Relaxed structures: Fm-3m Al(100) on Pnma TaVO5(100)

10 cells of Al(100) on 2 of TaVO5(100), with [011] along [010]; the film is strained by −1.1% and −1.5% in the plane and +1.7% along its normal. The learned potential PET-MAD placed the film on the substrate, for up to three pairs of terminations. DFT then relaxed up to 6 Å on each side of the interface, with the rest of the substrate held and the rest of the film rigid, and the same atoms of each slab alone.

The strained slab of Fm-3m Al(100) alone (Al60), relaxed in r2SCAN+rVV10:
60
Lattice="5.5396 0 0 0 13.9023 0 0 0 24" pbc="T T F"
Al 1.39 2.02 6.896
Al 4.16 2.02 6.896
Al 1.39 4.8 6.896
Al 4.16 4.8 6.896
Al 1.39 7.581 6.896
Al 4.16 7.581 6.896
Al 1.39 10.361 6.896
Al 4.16 10.361 6.896
Al 1.39 13.142 6.896
Al 4.16 13.142 6.896
Al 0.004 0.63 8.945
Al 2.774 0.63 8.945
Al 0.004 3.411 8.945
Al 2.774 3.411 8.945
Al 0.004 6.191 8.945
Al 2.774 6.191 8.945
Al 0.004 8.972 8.945
Al 2.774 8.972 8.945
Al 0.004 11.752 8.945
Al 2.774 11.752 8.945
Al 1.39 2.02 10.981
Al 4.16 2.02 10.981
Al 1.39 4.801 10.981
Al 4.16 4.801 10.981
Al 1.39 7.581 10.981
Al 4.16 7.581 10.981
Al 1.39 10.362 10.981
Al 4.16 10.362 10.981
Al 1.39 13.142 10.981
Al 4.16 13.142 10.981
Al 0.006 0.63 13.018
Al 2.776 0.63 13.018
Al 0.006 3.411 13.018
Al 2.776 3.411 13.018
Al 0.006 6.191 13.018
Al 2.776 6.191 13.018
Al 0.006 8.972 13.018
Al 2.776 8.972 13.018
Al 0.006 11.752 13.018
Al 2.776 11.752 13.018
Al 1.389 2.019 15.055
Al 4.159 2.019 15.055
Al 1.389 4.8 15.055
Al 4.159 4.8 15.055
Al 1.389 7.58 15.055
Al 4.159 7.58 15.055
Al 1.389 10.361 15.055
Al 4.159 10.361 15.055
Al 1.389 13.141 15.055
Al 4.159 13.141 15.055
Al 0.005 0.628 17.104
Al 2.774 0.628 17.104
Al 0.005 3.408 17.104
Al 2.774 3.408 17.104
Al 0.005 6.189 17.104
Al 2.774 6.189 17.104
Al 0.005 8.969 17.104
Al 2.774 8.969 17.104
Al 0.005 11.75 17.104
Al 2.774 11.75 17.104
